Relaxed surfaces of BeCd2MgS4 (C2221)

Miller indices refer to the conventional cell with roughly a = 9.5 Å, b = 9.9 Å, c = 7.8 Å. A slab's termination, or an adsorbate's site, needn't be the most stable one. Unless it was free, the lattice is the bulk crystal's, which may come from another functional.

A (110) slab (4 Be, 8 Cd, 4 Mg and 16 S atoms), relaxed in r2SCAN:
32
Lattice="6.727 0 0 0 7.9201 0 0 0 25.9468" pbc="T T F"
S 5.397 7.859 7.115
S 5.901 4.027 7.618
Cd 0.949 7.899 7.944
Be 1.086 3.972 8.073
S 2.18 5.707 8.292
Cd 4.739 1.97 8.35
S 2.098 2.204 8.38
Mg 4.688 5.951 8.369
Mg 2.282 1.976 10.84
Cd 2.289 5.945 10.905
S 4.826 6.168 10.866
S 4.713 1.753 10.977
S 0.992 0.062 11.536
Be 5.578 0.002 11.782
Cd 5.626 3.959 11.798
S 1.462 3.892 12.045
S 5.266 7.852 13.902
Cd 1.101 7.919 14.149
Be 1.149 3.962 14.165
S 5.735 4.022 14.411
Cd 4.438 1.985 15.042
S 2.014 5.713 14.969
S 1.901 2.208 15.081
Mg 4.445 5.936 15.107
Mg 2.039 1.991 17.578
Cd 1.988 5.93 17.597
S 4.629 6.164 17.567
S 4.547 1.747 17.655
Be 5.641 0.012 17.874
Cd 5.778 3.939 18.003
S 0.826 0.067 18.328
S 1.33 3.899 18.832

A (221) slab (8 Be, 16 Cd, 8 Mg and 32 S atoms), relaxed in r2SCAN with the first 26 atoms held:
64
Lattice="6.727 0 0 0.2491 17.2076 0 0 0 27.8707" pbc="T T F"
S 1.709 13.872 11.398
S 5.516 9.493 11.58
S 2.275 7.102 11.715
Cd 1.363 9.465 11.804
Mg 4.728 7.248 11.96
S 0.992 0.613 12.547
Mg 2.248 2.669 12.614
Be 5.585 0.463 12.743
S 4.702 2.391 12.679
Be 1.391 13.099 13.378
Cd 4.747 10.9 13.491
S 2.17 11.132 13.535
S 5.984 13.063 13.622
Cd 2.229 6.307 14.177
Cd 5.613 4.097 14.317
S 4.806 6.5 14.313
S 1.46 3.955 14.493
S 5.516 16.784 14.674
S 2.275 14.393 14.809
Cd 1.363 16.756 14.898
Mg 4.728 14.539 15.054
S 0.992 7.904 15.641
Mg 2.248 9.96 15.708
Be 5.585 7.754 15.837
S 4.702 9.682 15.773
Be 1.142 3.182 16.472
S 6.235 15.863 7.322
S 2.295 13.782 7.43
Cd 4.723 14.03 7.692
Be 1.429 15.54 7.825
S 5.439 2.349 8.399
S 2.486 17.106 8.659
Mg 4.748 0.112 8.822
Cd 1.002 2.042 9.13
S 1.223 10.377 9.423
Mg 2.373 12.46 9.496
S 4.906 12.347 9.651
Be 6.118 10.749 10.044
Cd 4.79 3.671 10.386
S 2.147 3.865 10.453
S 5.963 5.85 10.467
Be 1.154 5.622 10.837
Cd 2.534 16.204 11.129
S 5.079 16.459 11.183
Cd 5.875 14.074 11.251
Cd 4.439 1.057 16.506
S 1.893 1.2 16.648
S 5.74 3.193 16.755
Cd 5.924 11.492 17.012
Cd 2.184 13.502 17.269
S 4.832 13.75 17.398
Cd 0.793 6.424 17.706
S 1.514 11.153 17.655
S 5.197 7.092 17.835
S 2.099 4.39 17.928
Mg 4.549 4.815 18.185
Be 5.861 15.256 18.347
S 1.042 15.089 18.794
S 4.791 16.958 18.788
Mg 2.276 17.126 18.82
Cd 5.769 1.72 19.867
Cd 2.521 3.117 20.18
S 4.804 3.911 20.455
S 1.265 1.165 20.75

A (111) slab (4 Be, 8 Cd, 4 Mg and 16 S atoms), relaxed in r2SCAN with the first 12 atoms held:
32
Lattice="6.727 0 0 0.2491 10.3884 0 0 0 24.1045" pbc="T T F"
S 5.516 3.696 10.072
Cd 1.363 3.602 10.278
Cd 5.862 8.118 11.077
S 1.709 7.93 11.203
Cd 2.478 10.269 11.602
S 4.806 0.024 11.789
Cd 4.747 4.47 12.315
S 2.17 4.678 12.426
Be 1.391 6.602 12.863
S 5.984 6.495 13.084
S 0.992 0.968 13.476
Be 5.585 0.767 13.617
S 2.306 8.947 7.31
Cd 4.73 9.134 7.625
S 6.02 0.586 7.84
Be 1.223 0.134 8.213
S 1.234 5.161 8.265
Be 6.125 5.329 8.96
S 4.909 6.965 9.037
Mg 2.376 7.13 8.962
S 2.289 1.354 9.481
Mg 4.78 1.422 9.731
S 4.736 2.669 14.12
Mg 2.271 2.899 14.194
S 2.331 7.318 14.618
Mg 4.795 7.624 14.938
Cd 1.024 9.325 14.998
S 5.422 9.915 15.3
Cd 5.939 4.164 15.767
S 1.47 3.429 16.412
Cd 2.726 5.472 16.426
S 5.018 6.148 16.897

A (332) slab (12 Be, 24 Cd, 12 Mg and 48 S atoms), relaxed in r2SCAN with the first 32 atoms held:
96
Lattice="6.727 0 0 0.4982 27.3004 0 0 0 24.7507" pbc="T T F"
S 2.275 7.296 11.09
S 0.992 0.755 11.182
S 5.516 9.688 11.227
Cd 4.996 21.073 11.335
Be 5.585 0.584 11.359
Mg 4.728 7.414 11.35
Cd 1.363 9.634 11.447
Cd 5.862 14.22 11.384
S 2.419 21.298 11.405
S 4.702 2.507 11.514
Mg 2.248 2.79 11.481
S 1.709 14.059 11.543
Cd 2.478 16.431 11.496
Be 1.641 23.27 11.472
S 5.055 16.607 11.653
S 6.233 23.206 11.71
S 2.524 24.393 13.041
S 1.241 17.852 13.132
S 5.766 26.784 13.178
Cd 5.613 4.016 13.334
Cd 4.747 10.869 13.285
Be 5.834 17.681 13.309
Mg 4.978 24.511 13.301
Cd 2.229 6.228 13.446
S 2.17 11.094 13.355
Be 1.391 13.066 13.422
Mg 2.497 19.887 13.431
Cd 1.612 26.731 13.397
S 1.46 3.855 13.493
S 4.951 19.603 13.464
S 4.806 6.403 13.603
S 5.984 13.003 13.66
S 2.178 0.404 7.176
S 5.525 2.894 7.201
S 1.486 21.072 7.232
S 2.307 14.354 7.492
S 5.248 23.059 7.512
S 1.763 6.978 7.559
S 5.005 9.922 7.643
Mg 4.439 0.872 7.712
S 6.257 16.44 7.663
Cd 4.749 14.555 7.797
Cd 1.11 2.486 7.928
Cd 6.215 7.849 7.875
Be 6.349 21.421 7.89
Mg 2.943 22.741 8.024
Cd 2.733 9.149 8.135
Be 1.462 16.059 8.094
S 2.537 17.479 9.131
S 1.24 10.879 9.191
S 5.706 19.953 9.24
Cd 4.736 3.959 9.304
Be 5.804 10.793 9.377
Mg 5.035 17.622 9.371
Cd 1.608 19.815 9.432
Cd 6.111 24.423 9.415
S 2.16 4.177 9.476
Be 1.395 6.149 9.471
Mg 2.447 12.954 9.493
Cd 2.707 26.644 9.483
S 4.936 12.722 9.591
S 1.972 24.256 9.606
S 5.326 26.816 9.696
S 5.967 6.108 9.756
S 2.268 14.192 14.985
S 1.006 7.62 15.111
S 5.5 16.625 15.133
Cd 4.564 0.668 15.299
S 1.932 0.88 15.277
Be 5.57 7.502 15.323
Mg 4.745 14.338 15.281
Cd 5.888 21.135 15.331
Be 1.182 2.866 15.402
S 4.713 9.438 15.401
Mg 2.244 9.68 15.44
Cd 1.345 16.517 15.377
Cd 2.418 23.38 15.449
S 1.79 20.928 15.471
S 5.049 23.515 15.548
S 5.736 2.863 15.646
Mg 4.263 4.513 16.578
Be 6 24.91 16.725
Cd 5.882 11.202 16.789
Cd 4.503 18.236 16.79
Cd 0.754 5.793 16.918
Be 1.124 19.546 16.893
Mg 2.669 26.521 17.025
S 2.064 3.776 17.066
Cd 2.595 12.709 17.059
S 5.183 6.591 17.191
S 1.218 24.67 17.196
S 2.136 17.865 17.331
S 5.028 26.526 17.396
S 1.439 10.643 17.502
S 4.929 13.351 17.503
S 6.012 19.976 17.59
